Relaxed structures: Pm-3m TmMg(110) on Pm-3m MgAg(110)

3 cells of TmMg(110) on 4 of MgAg(110), with [1-11] along [001]; the film is strained by +1.6% and +1.6% in the plane and −0.6% along its normal. The learned potential PET-MAD placed the film on the substrate, for up to three pairs of terminations. DFT then relaxed up to 6 Å on each side of the interface, with the rest of the substrate held and the rest of the film rigid, and the same atoms of each slab alone.

The interface (20 Ag, 35 Mg and 15 Tm atoms), relaxed in r2SCAN+rVV10:
70
Lattice="6.5716 0 0 0 9.2937 0 0 0 35.84" pbc="T T F"
Mg 0.001 0.001 6.576
Mg 3.287 0.001 6.576
Mg 0.001 4.648 6.576
Mg 3.287 4.648 6.576
Ag 1.644 2.325 6.792
Ag 4.93 2.325 6.792
Ag 1.644 6.972 6.792
Ag 4.93 6.972 6.792
Ag 1.643 4.645 8.932
Ag 4.928 4.645 8.932
Ag 1.643 9.292 8.932
Ag 4.928 9.292 8.932
Mg 0.001 2.321 9.007
Mg 3.286 2.321 9.007
Mg 0.001 6.968 9.007
Mg 3.286 6.968 9.007
Mg 0 0 11.271
Mg 3.286 0 11.271
Ag 1.643 2.323 11.271
Ag 4.929 2.323 11.271
Mg 0 4.647 11.271
Mg 3.286 4.647 11.271
Ag 1.643 6.97 11.271
Ag 4.929 6.97 11.271
Ag 1.664 0.011 13.591
Ag 4.94 0.021 13.583
Mg -0.001 2.324 13.644
Ag 1.63 4.628 13.585
Ag 4.909 4.64 13.596
Mg 0 6.97 13.619
Mg 3.285 6.97 13.635
Mg 3.288 2.324 13.686
Mg 3.348 0.007 15.918
Mg 3.223 4.624 15.923
Mg 6.482 4.719 15.902
Mg 0.089 9.207 15.891
Ag 1.682 6.909 16.009
Ag 4.891 7.022 16.009
Ag 1.568 2.287 16.061
Ag 5.01 2.332 16.067
Mg 0.003 6.94 18.372
Mg 2.011 0.677 18.518
Mg 4.554 3.895 18.518
Tm 3.29 6.935 18.565
Tm 5.308 0.754 18.656
Tm 1.264 3.817 18.655
Tm 5.543 5.401 21.147
Tm 1.037 8.46 21.149
Mg 0.002 2.284 21.174
Tm 3.288 2.283 21.171
Mg 2.255 5.408 21.216
Mg 4.325 8.453 21.218
Mg 2.194 0.735 23.769
Tm 5.48 0.735 23.769
Tm 1.099 3.833 23.769
Mg 4.385 3.833 23.769
Mg 0.003 6.931 23.769
Tm 3.289 6.931 23.769
Mg 0.01 2.281 26.404
Mg 2.2 5.379 26.404
Mg 4.391 8.477 26.404
Tm 3.292 2.28 26.493
Tm 5.483 5.378 26.493
Tm 1.102 8.476 26.493
Tm 5.489 0.728 29.003
Tm 1.108 3.825 29.003
Tm 3.299 6.923 29.003
Mg 2.207 0.729 29.167
Mg 4.398 3.827 29.167
Mg 0.017 6.925 29.167

The strained slab of Pm-3m TmMg(110) alone (15 Mg and 15 Tm atoms), relaxed in r2SCAN+rVV10:
30
Lattice="6.5716 0 0 0 9.2937 0 0 0 24" pbc="T T F"
Mg 2.201 0.72 6.664
Mg 4.393 3.819 6.664
Mg 0.012 6.917 6.663
Tm 5.487 0.72 6.936
Tm 1.107 3.819 6.936
Tm 3.297 6.916 6.937
Tm 3.296 2.27 9.301
Tm 5.487 5.369 9.302
Tm 1.105 8.466 9.302
Mg 0.01 2.27 9.456
Mg 2.201 5.368 9.456
Mg 4.391 8.466 9.456
Mg 2.195 0.726 12.003
Tm 5.481 0.726 12.003
Tm 1.099 3.824 12.003
Mg 4.385 3.824 12.003
Mg 0.004 6.922 12.003
Tm 3.29 6.922 12.003
Mg 0.011 2.272 14.637
Mg 2.201 5.37 14.637
Mg 4.392 8.468 14.637
Tm 3.293 2.271 14.726
Tm 5.484 5.369 14.726
Tm 1.103 8.466 14.726
Tm 5.49 0.719 17.237
Tm 1.109 3.816 17.237
Tm 3.299 6.914 17.237
Mg 2.208 0.72 17.401
Mg 4.399 3.818 17.401
Mg 0.018 6.916 17.401
